Relaxed structures from a DFT study of these cases:
- a single Al adatom on W(110)
- a 2-atom Al cluster on W(110)
- a 3-atom Al cluster on W(110)
- a 4-atom Al cluster on W(110)
- a 5-atom Al cluster on W(110)
- a 6-atom Al cluster on W(110)

They can include metastable forms and reference structures, such as a clean host or a free molecule. Learned potentials proposed many of the starting structures, and made any amorphous part.

A slab (Al5W96), relaxed in r2SCAN+rVV10 with the first 48 atoms held:
101
Lattice="10.9521 -7.7443 0 7.3014 10.3257 0 0 0 25.2" pbc="T T F"
W 7.301 -5.163 2
W 10.039 -5.163 2
W 3.651 -2.581 2
W 6.389 -2.581 2
W 9.127 -2.581 2
W 11.865 -2.581 2
W 0 0 2
W 2.738 0 2
W 5.476 0 2
W 8.214 0 2
W 10.952 0 2
W 13.69 0 2
W 1.825 2.581 2
W 4.563 2.581 2
W 7.301 2.581 2
W 10.039 2.581 2
W 12.778 2.581 2
W 15.516 2.581 2
W 3.651 5.163 2
W 6.389 5.163 2
W 9.127 5.163 2
W 11.865 5.163 2
W 5.476 7.744 2
W 8.214 7.744 2
W 9.127 -6.454 4.236
W 5.476 -3.872 4.236
W 8.214 -3.872 4.236
W 10.952 -3.872 4.236
W 1.825 -1.291 4.236
W 4.563 -1.291 4.236
W 7.301 -1.291 4.236
W 10.039 -1.291 4.236
W 12.778 -1.291 4.236
W 0.913 1.291 4.236
W 3.651 1.291 4.236
W 6.389 1.291 4.236
W 9.127 1.291 4.236
W 11.865 1.291 4.236
W 14.603 1.291 4.236
W 2.738 3.872 4.236
W 5.476 3.872 4.236
W 8.214 3.872 4.236
W 10.952 3.872 4.236
W 13.69 3.872 4.236
W 4.563 6.454 4.236
W 7.301 6.454 4.236
W 10.039 6.454 4.236
W 6.389 9.035 4.236
W 10.031 -5.157 6.478
W 6.386 -2.584 6.474
W 9.124 -2.577 6.478
W 11.856 -2.591 6.471
W 14.593 -2.592 6.461
W 0.015 0.014 6.465
W 2.752 0.002 6.466
W 5.483 -0.002 6.478
W 8.219 0.003 6.479
W 10.962 -0.004 6.499
W 13.687 0.004 6.485
W 16.429 0.015 6.45
W 1.817 2.569 6.456
W 4.562 2.574 6.477
W 7.297 2.584 6.502
W 10.041 2.582 6.498
W 12.782 2.578 6.501
W 15.526 2.593 6.477
W 6.384 5.15 6.463
W 9.127 5.157 6.486
W 11.853 5.163 6.486
W 14.595 5.166 6.482
W 10.952 7.741 6.49
W 8.223 7.756 6.461
W 9.112 -6.425 8.638
W 11.86 -6.441 8.62
W 5.466 -3.864 8.634
W 8.202 -3.86 8.643
W 10.929 -3.863 8.642
W 4.587 -1.302 8.65
W 7.306 -1.293 8.64
W 10.03 -1.292 8.643
W 15.535 -1.259 8.579
W 3.663 1.262 8.634
W 9.13 1.284 8.646
W 2.702 3.812 8.629
W 10.928 3.872 8.647
W 13.678 3.884 8.646
W 7.292 6.442 8.594
W 12.76 -1.364 8.722
W 1.871 -1.266 8.675
W 6.393 1.275 8.651
W 11.887 1.272 8.714
W 14.666 1.347 8.714
W 5.42 3.832 8.738
W 8.182 3.852 8.699
W 10.033 6.469 8.702
W 6.445 9.107 8.673
Al 14.572 -2.539 10.673
Al 6.322 5.341 10.741
Al 7.986 7.832 10.684
Al 13.625 0.037 10.751
Al 16.276 0.146 10.767

A slab (Al5W96), relaxed in r2SCAN+rVV10 with the first 48 atoms held:
101
Lattice="10.9521 -7.7443 0 7.3014 10.3257 0 0 0 25.2" pbc="T T F"
W 7.301 -5.163 2
W 10.039 -5.163 2
W 3.651 -2.581 2
W 6.389 -2.581 2
W 9.127 -2.581 2
W 11.865 -2.581 2
W 0 0 2
W 2.738 0 2
W 5.476 0 2
W 8.214 0 2
W 10.952 0 2
W 13.69 0 2
W 1.825 2.581 2
W 4.563 2.581 2
W 7.301 2.581 2
W 10.039 2.581 2
W 12.778 2.581 2
W 15.516 2.581 2
W 3.651 5.163 2
W 6.389 5.163 2
W 9.127 5.163 2
W 11.865 5.163 2
W 5.476 7.744 2
W 8.214 7.744 2
W 9.127 -6.454 4.236
W 5.476 -3.872 4.236
W 8.214 -3.872 4.236
W 10.952 -3.872 4.236
W 1.825 -1.291 4.236
W 4.563 -1.291 4.236
W 7.301 -1.291 4.236
W 10.039 -1.291 4.236
W 12.778 -1.291 4.236
W 0.913 1.291 4.236
W 3.651 1.291 4.236
W 6.389 1.291 4.236
W 9.127 1.291 4.236
W 11.865 1.291 4.236
W 14.603 1.291 4.236
W 2.738 3.872 4.236
W 5.476 3.872 4.236
W 8.214 3.872 4.236
W 10.952 3.872 4.236
W 13.69 3.872 4.236
W 4.563 6.454 4.236
W 7.301 6.454 4.236
W 10.039 6.454 4.236
W 6.389 9.035 4.236
W 10.027 -5.18 6.437
W 15.528 2.599 6.437
W 7.289 -5.154 6.474
W 3.651 -2.581 6.475
W 6.383 -2.576 6.476
W 9.117 -2.59 6.468
W 11.863 -2.585 6.464
W 14.6 -2.579 6.498
W 0.013 -0.009 6.474
W 2.745 -0.003 6.476
W 5.48 0.005 6.482
W 8.221 -0.001 6.5
W 10.955 -0.002 6.498
W 13.692 0.003 6.464
W 1.821 2.57 6.468
W 4.561 2.588 6.5
W 7.301 2.581 6.511
W 10.042 2.575 6.5
W 12.782 2.593 6.468
W 6.382 5.163 6.5
W 9.123 5.157 6.482
W 11.858 5.166 6.476
W 8.219 7.739 6.476
W 5.486 7.752 6.468
W 9.127 -6.454 8.598
W 10.892 -3.957 8.595
W 5.463 -3.863 8.642
W 8.19 -3.861 8.636
W 1.839 -1.3 8.642
W 4.564 -1.29 8.635
W 0.932 1.271 8.636
W 14.663 1.376 8.595
W 13.671 3.892 8.636
W 10.039 6.453 8.635
W 6.413 9.024 8.636
W 13.633 -3.93 8.693
W 10.004 -1.364 8.693
W 7.291 -1.284 8.651
W 12.777 -1.291 8.693
W 15.551 -1.217 8.693
W 3.66 1.283 8.651
W 6.396 1.301 8.653
W 9.167 1.262 8.744
W 11.922 1.349 8.693
W 5.435 3.901 8.744
W 8.207 3.862 8.653
W 10.942 3.879 8.651
W 7.311 6.447 8.651
Al 11.7 -2.815 10.696
Al 13.855 0.234 10.697
Al 14.482 -2.496 10.753
Al 11.073 -0.085 10.753
Al 12.777 -1.291 12.434

A slab (Al5W96), relaxed in RPBE with the first 48 atoms held:
101
Lattice="11.0765 -7.8323 0 7.3843 10.443 0 0 0 25.4863" pbc="T T F"
W 7.384 -5.222 2.023
W 10.153 -5.222 2.023
W 3.692 -2.61 2.023
W 6.462 -2.61 2.023
W 9.231 -2.61 2.023
W 12 -2.61 2.023
W 0 0 2.023
W 2.769 0 2.023
W 5.538 0 2.023
W 8.307 0 2.023
W 11.076 0 2.023
W 13.846 0 2.023
W 1.846 2.61 2.023
W 4.615 2.61 2.023
W 7.384 2.61 2.023
W 10.153 2.61 2.023
W 12.923 2.61 2.023
W 15.692 2.61 2.023
W 3.693 5.222 2.023
W 6.462 5.222 2.023
W 9.231 5.222 2.023
W 12 5.222 2.023
W 5.538 7.832 2.023
W 8.307 7.832 2.023
W 9.231 -6.527 4.284
W 5.538 -3.916 4.284
W 8.307 -3.916 4.284
W 11.076 -3.916 4.284
W 1.846 -1.306 4.284
W 4.615 -1.306 4.284
W 7.384 -1.306 4.284
W 10.153 -1.306 4.284
W 12.923 -1.306 4.284
W 0.923 1.306 4.284
W 3.692 1.306 4.284
W 6.462 1.306 4.284
W 9.231 1.306 4.284
W 12 1.306 4.284
W 14.769 1.306 4.284
W 2.769 3.916 4.284
W 5.538 3.916 4.284
W 8.307 3.916 4.284
W 11.076 3.916 4.284
W 13.846 3.916 4.284
W 4.615 6.527 4.284
W 7.384 6.527 4.284
W 10.153 6.527 4.284
W 6.462 9.138 4.284
W 6.458 -2.613 6.547
W 11.992 -2.621 6.544
W 14.759 -2.621 6.534
W 0.016 0.013 6.538
W 2.783 0.003 6.538
W 16.617 0.015 6.523
W 1.837 2.598 6.529
W 15.704 2.621 6.549
W 6.454 5.209 6.536
W 8.316 7.845 6.533
W 10.145 -5.216 6.552
W 9.227 -2.606 6.552
W 5.545 -0.001 6.551
W 8.312 0.003 6.552
W 11.088 -0.005 6.573
W 13.844 0.004 6.559
W 4.612 2.604 6.55
W 7.378 2.614 6.575
W 10.155 2.611 6.573
W 12.928 2.607 6.575
W 9.229 5.216 6.561
W 11.987 5.222 6.56
W 14.76 5.225 6.555
W 11.076 7.829 6.563
W 9.219 -6.5 8.73
W 11.996 -6.515 8.711
W 5.527 -3.907 8.726
W 8.295 -3.904 8.734
W 11.055 -3.909 8.731
W 4.637 -1.315 8.739
W 7.388 -1.307 8.731
W 10.145 -1.309 8.734
W 15.711 -1.27 8.676
W 3.702 1.278 8.725
W 6.463 1.291 8.742
W 9.232 1.297 8.737
W 2.734 3.858 8.726
W 11.053 3.916 8.739
W 13.837 3.93 8.737
W 7.376 6.515 8.687
W 12.907 -1.377 8.814
W 1.887 -1.282 8.77
W 12.021 1.288 8.806
W 14.829 1.362 8.803
W 5.483 3.879 8.829
W 8.276 3.896 8.79
W 10.147 6.543 8.793
W 6.514 9.208 8.769
Al 14.726 -2.566 10.801
Al 8.066 7.93 10.815
Al 13.761 0.05 10.884
Al 16.442 0.174 10.901
Al 6.388 5.407 10.87

A slab (Al5W96), relaxed in PBEsol with the first 48 atoms held:
101
Lattice="10.9275 -7.7269 0 7.285 10.3025 0 0 0 25.1433" pbc="T T F"
W 7.285 -5.151 1.995
W 10.017 -5.151 1.995
W 3.643 -2.575 1.995
W 6.375 -2.575 1.995
W 9.106 -2.575 1.995
W 11.838 -2.575 1.995
W 0 0 1.995
W 2.732 0 1.995
W 5.464 0 1.995
W 8.195 0 1.995
W 10.927 0 1.995
W 13.659 0 1.995
W 1.821 2.575 1.995
W 4.553 2.575 1.995
W 7.285 2.575 1.995
W 10.017 2.575 1.995
W 12.749 2.575 1.995
W 15.481 2.575 1.995
W 3.643 5.151 1.995
W 6.375 5.151 1.995
W 9.106 5.151 1.995
W 11.838 5.151 1.995
W 5.464 7.727 1.995
W 8.195 7.727 1.995
W 9.106 -6.439 4.227
W 5.464 -3.863 4.227
W 8.195 -3.863 4.227
W 10.927 -3.863 4.227
W 1.821 -1.288 4.227
W 4.553 -1.288 4.227
W 7.285 -1.288 4.227
W 10.017 -1.288 4.227
W 12.749 -1.288 4.227
W 0.911 1.288 4.227
W 3.643 1.288 4.227
W 6.375 1.288 4.227
W 9.106 1.288 4.227
W 11.838 1.288 4.227
W 14.57 1.288 4.227
W 2.732 3.863 4.227
W 5.464 3.863 4.227
W 8.195 3.863 4.227
W 10.927 3.863 4.227
W 13.659 3.863 4.227
W 4.553 6.439 4.227
W 7.285 6.44 4.227
W 10.017 6.44 4.227
W 6.375 9.015 4.227
W 14.561 -2.586 6.443
W 0.015 0.013 6.447
W 2.746 0.004 6.446
W 16.393 0.015 6.433
W 1.812 2.563 6.438
W 6.367 5.138 6.446
W 8.204 7.739 6.441
W 10.009 -5.146 6.461
W 6.372 -2.578 6.455
W 9.104 -2.571 6.46
W 11.831 -2.584 6.452
W 5.471 -0.001 6.459
W 8.2 0.003 6.46
W 10.936 -0.004 6.48
W 13.657 0.004 6.468
W 4.551 2.569 6.459
W 7.281 2.578 6.482
W 10.018 2.575 6.48
W 12.752 2.573 6.482
W 15.492 2.586 6.458
W 9.106 5.145 6.469
W 11.826 5.152 6.468
W 14.562 5.153 6.463
W 10.928 7.723 6.47
W 9.093 -6.412 8.615
W 11.834 -6.427 8.596
W 5.455 -3.855 8.609
W 8.185 -3.851 8.616
W 10.906 -3.856 8.615
W 1.864 -1.263 8.643
W 4.576 -1.298 8.62
W 7.288 -1.29 8.613
W 10.007 -1.291 8.617
W 15.497 -1.255 8.559
W 3.652 1.261 8.609
W 6.378 1.273 8.625
W 9.107 1.281 8.621
W 2.697 3.805 8.604
W 10.905 3.864 8.623
W 13.649 3.877 8.621
W 7.279 6.428 8.568
W 6.428 9.083 8.647
W 12.73 -1.357 8.688
W 11.856 1.272 8.685
W 14.626 1.345 8.681
W 5.412 3.826 8.704
W 8.167 3.843 8.672
W 10.011 6.455 8.675
Al 14.526 -2.535 10.652
Al 13.562 0.056 10.728
Al 16.223 0.165 10.746
Al 6.317 5.321 10.716
Al 7.976 7.817 10.661

A slab (Al5W96), relaxed in RPBE with the first 48 atoms held:
101
Lattice="11.0765 -7.8323 0 7.3843 10.443 0 0 0 25.4863" pbc="T T F"
W 7.384 -5.222 2.023
W 10.153 -5.222 2.023
W 3.692 -2.61 2.023
W 6.462 -2.61 2.023
W 9.231 -2.61 2.023
W 12 -2.61 2.023
W 0 0 2.023
W 2.769 0 2.023
W 5.538 0 2.023
W 8.307 0 2.023
W 11.076 0 2.023
W 13.846 0 2.023
W 1.846 2.61 2.023
W 4.615 2.61 2.023
W 7.384 2.61 2.023
W 10.153 2.61 2.023
W 12.923 2.61 2.023
W 15.692 2.61 2.023
W 3.693 5.222 2.023
W 6.462 5.222 2.023
W 9.231 5.222 2.023
W 12 5.222 2.023
W 5.538 7.832 2.023
W 8.307 7.832 2.023
W 9.231 -6.527 4.284
W 5.538 -3.916 4.284
W 8.307 -3.916 4.284
W 11.076 -3.916 4.284
W 1.846 -1.306 4.284
W 4.615 -1.306 4.284
W 7.384 -1.306 4.284
W 10.153 -1.306 4.284
W 12.923 -1.306 4.284
W 0.923 1.306 4.284
W 3.692 1.306 4.284
W 6.462 1.306 4.284
W 9.231 1.306 4.284
W 12 1.306 4.284
W 14.769 1.306 4.284
W 2.769 3.916 4.284
W 5.538 3.916 4.284
W 8.307 3.916 4.284
W 11.076 3.916 4.284
W 13.846 3.916 4.284
W 4.615 6.527 4.284
W 7.384 6.527 4.284
W 10.153 6.527 4.284
W 6.462 9.138 4.284
W 7.372 -5.213 6.547
W 10.141 -5.239 6.509
W 3.692 -2.611 6.547
W 6.457 -2.605 6.548
W 9.222 -2.621 6.54
W 11.997 -2.615 6.535
W 0.012 -0.009 6.547
W 2.776 -0.002 6.548
W 13.848 0.004 6.535
W 1.84 2.599 6.54
W 12.929 2.622 6.54
W 15.704 2.628 6.509
W 11.992 5.223 6.548
W 5.547 7.842 6.54
W 8.312 7.826 6.548
W 14.765 -2.608 6.57
W 5.543 0.006 6.554
W 8.316 -0.001 6.573
W 11.08 -0.003 6.57
W 4.612 2.619 6.573
W 7.384 2.611 6.584
W 10.157 2.603 6.573
W 6.453 5.222 6.573
W 9.226 5.215 6.554
W 9.23 -6.527 8.69
W 11.017 -4 8.691
W 5.525 -3.907 8.733
W 8.283 -3.907 8.726
W 1.859 -1.314 8.733
W 4.615 -1.305 8.726
W 7.375 -1.302 8.742
W 0.94 1.286 8.726
W 3.699 1.298 8.742
W 6.468 1.315 8.744
W 14.828 1.389 8.692
W 8.3 3.907 8.744
W 11.07 3.924 8.741
W 13.829 3.936 8.726
W 7.394 6.523 8.742
W 10.153 6.527 8.726
W 6.486 9.129 8.726
W 13.788 -3.974 8.785
W 10.119 -1.379 8.785
W 12.923 -1.305 8.784
W 15.727 -1.231 8.785
W 9.271 1.276 8.834
W 12.058 1.363 8.785
W 5.497 3.945 8.834
Al 11.836 -2.842 10.822
Al 14.009 0.231 10.822
Al 14.653 -2.529 10.875
Al 11.192 -0.082 10.875
Al 12.922 -1.305 12.608

A slab (Al5W96), relaxed in PBEsol with the first 48 atoms held:
101
Lattice="10.9275 -7.7269 0 7.285 10.3025 0 0 0 25.1433" pbc="T T F"
W 7.285 -5.151 1.995
W 10.017 -5.151 1.995
W 3.643 -2.575 1.995
W 6.375 -2.575 1.995
W 9.106 -2.575 1.995
W 11.838 -2.575 1.995
W 0 0 1.995
W 2.732 0 1.995
W 5.464 0 1.995
W 8.195 0 1.995
W 10.927 0 1.995
W 13.659 0 1.995
W 1.821 2.575 1.995
W 4.553 2.575 1.995
W 7.285 2.575 1.995
W 10.017 2.575 1.995
W 12.749 2.575 1.995
W 15.481 2.575 1.995
W 3.643 5.151 1.995
W 6.375 5.151 1.995
W 9.106 5.151 1.995
W 11.838 5.151 1.995
W 5.464 7.727 1.995
W 8.195 7.727 1.995
W 9.106 -6.439 4.227
W 5.464 -3.863 4.227
W 8.195 -3.863 4.227
W 10.927 -3.863 4.227
W 1.821 -1.288 4.227
W 4.553 -1.288 4.227
W 7.285 -1.288 4.227
W 10.017 -1.288 4.227
W 12.749 -1.288 4.227
W 0.911 1.288 4.227
W 3.643 1.288 4.227
W 6.375 1.288 4.227
W 9.106 1.288 4.227
W 11.838 1.288 4.227
W 14.57 1.288 4.227
W 2.732 3.863 4.227
W 5.464 3.863 4.227
W 8.195 3.863 4.227
W 10.927 3.863 4.227
W 13.659 3.863 4.227
W 4.553 6.439 4.227
W 7.285 6.44 4.227
W 10.017 6.44 4.227
W 6.375 9.015 4.227
W 10.005 -5.168 6.418
W 9.097 -2.584 6.448
W 11.836 -2.579 6.444
W 13.662 0.003 6.444
W 1.816 2.564 6.448
W 12.754 2.587 6.448
W 15.493 2.593 6.418
W 5.473 7.736 6.448
W 7.273 -5.143 6.457
W 3.642 -2.576 6.456
W 6.37 -2.569 6.457
W 14.566 -2.573 6.479
W 0.012 -0.008 6.457
W 2.739 -0.001 6.457
W 5.468 0.006 6.462
W 8.203 0.001 6.481
W 10.931 -0.003 6.479
W 4.551 2.583 6.481
W 7.285 2.576 6.49
W 10.019 2.569 6.481
W 9.102 5.145 6.462
W 6.367 5.151 6.481
W 11.831 5.153 6.457
W 8.199 7.721 6.457
W 9.106 -6.439 8.574
W 5.451 -3.855 8.615
W 8.171 -3.854 8.611
W 10.868 -3.948 8.569
W 1.834 -1.296 8.615
W 4.554 -1.287 8.609
W 7.274 -1.284 8.625
W 0.928 1.268 8.611
W 3.649 1.279 8.625
W 6.381 1.297 8.627
W 14.63 1.373 8.569
W 8.189 3.854 8.627
W 10.921 3.872 8.625
W 13.642 3.884 8.611
W 7.296 6.436 8.625
W 10.016 6.439 8.609
W 6.399 9.005 8.611
W 13.604 -3.921 8.663
W 9.981 -1.359 8.663
W 12.749 -1.288 8.666
W 15.516 -1.216 8.663
W 9.144 1.261 8.712
W 11.894 1.345 8.663
W 5.426 3.89 8.712
Al 11.674 -2.808 10.672
Al 14.466 -2.502 10.726
Al 11.032 -0.074 10.726
Al 13.824 0.232 10.672
Al 12.749 -1.288 12.428

A slab (Al6W96), relaxed in r2SCAN+rVV10 with the first 48 atoms held:
102
Lattice="10.9521 -7.7443 0 7.3014 10.3257 0 0 0 25.2" pbc="T T F"
W 7.301 -5.163 2
W 10.039 -5.163 2
W 3.651 -2.581 2
W 6.389 -2.581 2
W 9.127 -2.581 2
W 11.865 -2.581 2
W 0 0 2
W 2.738 0 2
W 5.476 0 2
W 8.214 0 2
W 10.952 0 2
W 13.69 0 2
W 1.825 2.581 2
W 4.563 2.581 2
W 7.301 2.581 2
W 10.039 2.581 2
W 12.778 2.581 2
W 15.516 2.581 2
W 3.651 5.163 2
W 6.389 5.163 2
W 9.127 5.163 2
W 11.865 5.163 2
W 5.476 7.744 2
W 8.214 7.744 2
W 9.127 -6.454 4.236
W 5.476 -3.872 4.236
W 8.214 -3.872 4.236
W 10.952 -3.872 4.236
W 1.825 -1.291 4.236
W 4.563 -1.291 4.236
W 7.301 -1.291 4.236
W 10.039 -1.291 4.236
W 12.778 -1.291 4.236
W 0.913 1.291 4.236
W 3.651 1.291 4.236
W 6.389 1.291 4.236
W 9.127 1.291 4.236
W 11.865 1.291 4.236
W 14.603 1.291 4.236
W 2.738 3.872 4.236
W 5.476 3.872 4.236
W 8.214 3.872 4.236
W 10.952 3.872 4.236
W 13.69 3.872 4.236
W 4.563 6.454 4.236
W 7.301 6.454 4.236
W 10.039 6.454 4.236
W 6.389 9.035 4.236
W 7.301 -5.159 6.477
W 10.032 -5.168 6.471
W 12.764 -5.17 6.457
W 3.66 -2.585 6.477
W 6.396 -2.582 6.481
W 9.141 -2.584 6.501
W 11.864 -2.574 6.491
W 14.605 -2.565 6.454
W 2.73 -0.011 6.466
W 5.464 -0.007 6.483
W 8.214 0.002 6.514
W 10.953 -0.003 6.514
W 13.702 0.007 6.483
W 4.562 2.565 6.454
W 7.302 2.574 6.491
W 10.025 2.584 6.501
W 12.77 2.582 6.481
W 15.507 2.585 6.477
W 18.24 2.571 6.454
W 6.403 5.17 6.456
W 9.134 5.168 6.471
W 11.866 5.159 6.477
W 5.484 7.755 6.466
W 8.227 7.754 6.455
W 11.817 -6.51 8.633
W 8.211 -3.876 8.639
W 4.569 -1.311 8.639
W 7.314 -1.304 8.648
W 11.852 1.304 8.648
W 14.598 1.311 8.639
W 17.33 1.316 8.623
W 2.763 3.886 8.577
W 5.451 3.859 8.577
W 10.955 3.876 8.639
W 13.684 3.879 8.641
W 16.406 3.882 8.642
W 10.062 6.443 8.642
W 12.784 6.447 8.641
W 7.349 6.51 8.633
W 9.138 9.01 8.623
W 10.94 -3.951 8.727
W 10.07 -1.303 8.723
W 12.861 -1.237 8.725
W 3.571 1.233 8.696
W 6.306 1.237 8.724
W 9.096 1.302 8.723
W 8.226 3.95 8.727
W 4.643 6.512 8.696
Al 1.857 2.584 10.682
Al 6.358 5.159 10.681
Al 11.872 -2.587 10.758
Al 14.56 -2.564 10.751
Al 4.607 2.564 10.751
Al 7.294 2.586 10.758

A slab (Al6W96), relaxed in r2SCAN+rVV10 with the first 48 atoms held:
102
Lattice="10.9521 -7.7443 0 7.3014 10.3257 0 0 0 25.2" pbc="T T F"
W 7.301 -5.163 2
W 10.039 -5.163 2
W 3.651 -2.581 2
W 6.389 -2.581 2
W 9.127 -2.581 2
W 11.865 -2.581 2
W 0 0 2
W 2.738 0 2
W 5.476 0 2
W 8.214 0 2
W 10.952 0 2
W 13.69 0 2
W 1.825 2.581 2
W 4.563 2.581 2
W 7.301 2.581 2
W 10.039 2.581 2
W 12.778 2.581 2
W 15.516 2.581 2
W 3.651 5.163 2
W 6.389 5.163 2
W 9.127 5.163 2
W 11.865 5.163 2
W 5.476 7.744 2
W 8.214 7.744 2
W 9.127 -6.454 4.236
W 5.476 -3.872 4.236
W 8.214 -3.872 4.236
W 10.952 -3.872 4.236
W 1.825 -1.291 4.236
W 4.563 -1.291 4.236
W 7.301 -1.291 4.236
W 10.039 -1.291 4.236
W 12.778 -1.291 4.236
W 0.913 1.291 4.236
W 3.651 1.291 4.236
W 6.389 1.291 4.236
W 9.127 1.291 4.236
W 11.865 1.291 4.236
W 14.603 1.291 4.236
W 2.738 3.872 4.236
W 5.476 3.872 4.236
W 8.214 3.872 4.236
W 10.952 3.872 4.236
W 13.69 3.872 4.236
W 4.563 6.454 4.236
W 7.301 6.454 4.236
W 10.039 6.454 4.236
W 6.389 9.035 4.236
W 3.638 5.144 6.442
W 10.043 -5.155 6.463
W 12.784 -5.145 6.452
W 6.392 -2.592 6.487
W 9.12 -2.579 6.483
W 11.86 -2.564 6.456
W 0.005 0.003 6.467
W 2.741 0.013 6.476
W 5.481 -0.007 6.479
W 8.212 -0.002 6.472
W 10.948 0.009 6.476
W 13.684 -0.005 6.474
W 4.574 2.571 6.474
W 7.307 2.577 6.476
W 10.04 2.588 6.479
W 12.783 2.581 6.502
W 15.512 2.567 6.479
W 6.384 5.148 6.466
W 9.126 5.169 6.495
W 11.864 5.166 6.502
W 14.6 5.159 6.491
W 5.475 7.737 6.464
W 8.215 7.743 6.494
W 10.949 7.745 6.499
W 10.974 -3.796 8.635
W 7.309 -1.296 8.637
W 10.018 -1.259 8.647
W 12.756 -1.279 8.63
W 3.677 1.282 8.632
W 6.404 1.28 8.644
W 9.123 1.297 8.639
W 2.758 3.878 8.606
W 5.5 3.856 8.637
W 10.943 3.876 8.648
W 16.419 3.851 8.633
W 4.51 6.378 8.597
W 11.912 -6.357 8.662
W 8.232 -3.861 8.701
W 4.578 -1.299 8.651
W 1.867 -1.225 8.691
W 14.577 1.23 8.714
W 11.854 1.296 8.655
W 13.682 3.836 8.706
W 8.225 3.861 8.65
W 7.251 6.388 8.685
W 12.787 6.434 8.652
W 10.007 6.47 8.74
W 6.401 9.021 8.705
Al 10.162 -5.225 10.623
Al 5.354 7.453 10.711
Al 0.354 0.053 10.758
Al 15.793 2.479 10.791
Al 8.188 7.717 10.754
Al 6.473 8.899 12.467

A slab (Al6W96), relaxed in r2SCAN+rVV10 with the first 48 atoms held:
102
Lattice="10.9521 -7.7443 0 7.3014 10.3257 0 0 0 25.2" pbc="T T F"
W 7.301 -5.163 2
W 10.039 -5.163 2
W 3.651 -2.581 2
W 6.389 -2.581 2
W 9.127 -2.581 2
W 11.865 -2.581 2
W 0 0 2
W 2.738 0 2
W 5.476 0 2
W 8.214 0 2
W 10.952 0 2
W 13.69 0 2
W 1.825 2.581 2
W 4.563 2.581 2
W 7.301 2.581 2
W 10.039 2.581 2
W 12.778 2.581 2
W 15.516 2.581 2
W 3.651 5.163 2
W 6.389 5.163 2
W 9.127 5.163 2
W 11.865 5.163 2
W 5.476 7.744 2
W 8.214 7.744 2
W 9.127 -6.454 4.236
W 5.476 -3.872 4.236
W 8.214 -3.872 4.236
W 10.952 -3.872 4.236
W 1.825 -1.291 4.236
W 4.563 -1.291 4.236
W 7.301 -1.291 4.236
W 10.039 -1.291 4.236
W 12.778 -1.291 4.236
W 0.913 1.291 4.236
W 3.651 1.291 4.236
W 6.389 1.291 4.236
W 9.127 1.291 4.236
W 11.865 1.291 4.236
W 14.603 1.291 4.236
W 2.738 3.872 4.236
W 5.476 3.872 4.236
W 8.214 3.872 4.236
W 10.952 3.872 4.236
W 13.69 3.872 4.236
W 4.563 6.454 4.236
W 7.301 6.454 4.236
W 10.039 6.454 4.236
W 6.389 9.035 4.236
W 10.054 -5.149 6.437
W 11.857 -2.599 6.438
W 7.313 -5.148 6.463
W 6.38 -2.581 6.476
W 9.119 -2.577 6.472
W 0.006 0.008 6.468
W 2.74 -0.002 6.474
W 5.472 0.001 6.474
W 8.202 -0.005 6.457
W 10.94 -0.01 6.471
W 13.685 0.001 6.471
W 16.423 0.002 6.502
W 1.838 2.574 6.473
W 4.571 2.581 6.474
W 7.303 2.585 6.487
W 10.045 2.584 6.494
W 12.782 2.582 6.49
W 15.517 2.583 6.467
W 3.648 5.152 6.471
W 6.394 5.167 6.51
W 9.126 5.162 6.515
W 11.875 5.16 6.489
W 8.203 7.745 6.499
W 10.946 7.744 6.481
W 9.189 -6.373 8.6
W 8.199 -3.857 8.634
W 10.96 -3.879 8.603
W 5.474 -3.849 8.644
W 12.72 -1.381 8.602
W 1.832 -1.289 8.647
W 4.56 -1.286 8.638
W 7.292 -1.278 8.631
W 10.021 -1.308 8.635
W 9.082 1.235 8.645
W 0.935 1.282 8.636
W 3.66 1.283 8.64
W 6.376 1.298 8.639
W 2.756 3.854 8.638
W 5.498 3.867 8.648
W 15.456 -1.348 8.697
W 11.808 1.195 8.71
W 14.578 1.296 8.704
W 17.369 1.369 8.695
W 8.251 3.87 8.735
W 11.041 3.932 8.72
W 13.756 3.936 8.679
W 7.263 6.482 8.747
W 10.026 6.474 8.653
Al 10.059 2.492 10.649
Al 13.514 -0.235 10.708
Al 15.666 2.825 10.707
Al 16.294 0.1 10.758
Al 12.851 2.553 10.771
Al 14.578 1.302 12.438
